Relaxed point defects in YKSrCaTe4 (P2/m)

Each is one defect in a periodic cell, named by the atoms that it adds and removes. Nearby atoms may have rearranged, and its site needn't be the most stable one. Unless it was free, the lattice is the bulk crystal's, which may come from another functional.

One Te vacancy (Ca6K6Sr6Te23Y6, charge +2), loosely relaxed in r2SCAN+rVV10:
47
Lattice="2.5479 9.0679 -7.5272 -8.0991 9.0679 -0.0139 5.5512 9.0679 7.5411" pbc="T T T"
Te -4.355 15.902 -5.836
Te 0.175 9.114 -5.683
Te 0.18 13.572 -5.674
Ca 1.303 6.812 -3.784
K -2.774 13.642 -3.794
Ca 1.287 15.889 -3.738
K -2.743 18.065 -3.729
Ca 1.118 11.339 -3.621
Te 2.493 9.097 -1.874
Te 2.496 13.579 -1.874
Te -1.266 6.949 -1.836
Te -5.63 9.101 -1.779
Te -5.621 13.585 -1.773
Te 2.505 18.138 -1.833
Te -1.225 20.384 -1.763
Te -1.285 24.804 -1.848
Te -1.231 11.351 -1.732
Te -1.192 15.855 -1.724
Y -0.124 4.835 -0.2
Y -0.131 26.928 -0.206
Sr -3.911 11.336 -0.075
Sr -4.058 6.798 0.005
Y 0.022 9.122 0.03
Sr 4.073 11.339 0.03
Y 0.019 13.625 0.025
Sr -4.018 15.898 0.011
Sr 4.028 15.855 0.027
Y 0.007 18.133 0.002
Sr 4.063 20.41 0.005
Y -0.004 22.603 -0.013
Te 1.207 6.791 1.719
Te 1.219 11.342 1.75
Te 1.216 20.423 1.735
Te 1.223 15.863 1.754
Te -2.499 9.081 1.851
Te -2.502 13.584 1.852
Te 5.633 13.613 1.882
Te -2.459 18.141 1.881
K -5.37 13.524 3.692
Ca -1.245 15.849 3.741
K 2.739 18.192 3.702
K 2.789 9.107 3.781
Ca -1.261 11.334 3.786
K 2.792 13.566 3.791
Ca -1.262 20.413 3.77
Te -0.054 13.609 5.687
Te 4.457 11.347 5.948

One Te vacancy (Ca6K6Sr6Te23Y6), relaxed in r2SCAN+rVV10:
47
Lattice="2.5479 9.0679 -7.5272 -8.0991 9.0679 -0.0139 5.5512 9.0679 7.5411" pbc="T T T"
Te -4.346 15.871 -5.797
Te 0.09 9.073 -5.67
Te 0.09 13.592 -5.664
K 5.248 13.492 -3.851
K -2.858 18.255 -3.869
Ca 1.27 6.792 -3.754
Ca 1.275 11.334 -3.771
K -2.776 13.615 -3.772
Ca 1.277 15.876 -3.759
Te 2.477 9.074 -1.856
Te -5.614 13.599 -1.85
Te 2.478 13.599 -1.856
Te -1.223 15.901 -1.758
Te 2.491 18.142 -1.845
Te -1.196 6.769 -1.699
Te -1.23 11.334 -1.739
Te -1.218 20.402 -1.741
Te -1.213 24.934 -1.744
Y 0.033 4.491 0.038
Sr -4.05 6.8 0.01
Y -8.082 9.081 -0.001
Y -0.008 9.068 0.006
Sr -4.117 11.33 0.021
Sr 4.042 11.335 0.011
Y -0.018 13.613 -0.012
Sr -4.047 15.877 -0.012
Sr 4.052 15.868 0.007
Y 0 18.143 -0.001
Sr 4.061 20.404 0.015
Y -0.005 22.669 -0.005
Te 1.219 6.803 1.738
Te 1.2 11.341 1.733
Te 1.206 15.861 1.73
Te 1.212 20.406 1.738
Te -2.496 13.599 1.849
Te -2.491 9.075 1.86
Te 5.613 13.597 1.869
Te -2.481 18.14 1.855
K 2.779 9.082 3.776
Ca -1.271 11.34 3.769
K 2.777 13.591 3.778
Ca -1.277 15.864 3.766
K 2.778 18.119 3.767
Ca -1.266 20.398 3.774
Te -0.058 13.603 5.683
Te -0.058 18.127 5.682
Te 4.366 11.335 5.837

One Te vacancy (Ca6K6Sr6Te23Y6, charge +1, atomic moments summing to 0.3 μB), relaxed in r2SCAN+rVV10:
47
Lattice="2.5479 9.0679 -7.5272 -8.0991 9.0679 -0.0139 5.5512 9.0679 7.5411" pbc="T T T"
Te -4.349 15.878 -5.826
Te 0.13 9.095 -5.676
Te 0.131 13.587 -5.667
Ca 1.293 6.806 -3.774
K -2.77 13.635 -3.786
K -2.802 18.16 -3.808
Ca 1.194 11.341 -3.692
Ca 1.284 15.886 -3.748
Te 2.485 9.09 -1.864
Te 2.488 13.592 -1.863
Te -1.216 6.845 -1.759
Te -5.606 13.602 -1.826
Te 2.501 18.144 -1.841
Te -1.219 20.393 -1.756
Te -1.246 24.877 -1.797
Te -1.234 11.343 -1.737
Te -1.207 15.887 -1.745
Y -0.028 4.657 -0.07
Sr -4.049 6.797 0.002
Y 0.01 9.099 0.02
Sr -4.023 11.338 -0.022
Sr 4.063 11.339 0.02
Y -0.002 13.623 0.005
Sr -4.028 15.892 -0.001
Sr 4.044 15.866 0.014
Y 0.006 18.14 -0.002
Sr 4.068 20.41 0.007
Y -0.002 22.632 -0.014
Te 1.22 6.808 1.735
Te 1.214 11.346 1.741
Te 1.22 15.865 1.741
Te 1.221 20.415 1.736
Te -2.492 9.077 1.851
Te -2.496 13.595 1.851
Te 5.627 13.608 1.873
Te -2.467 18.144 1.867
K 2.708 4.425 3.678
Ca -1.258 15.857 3.749
K 2.768 18.151 3.737
K 2.79 9.101 3.779
Ca -1.265 11.338 3.774
K 2.79 13.582 3.784
Ca -1.26 20.411 3.769
Te -0.054 13.606 5.681
Te -0.062 18.145 5.71
Te 4.409 11.342 5.88
Y -2.6 18.002 7.424
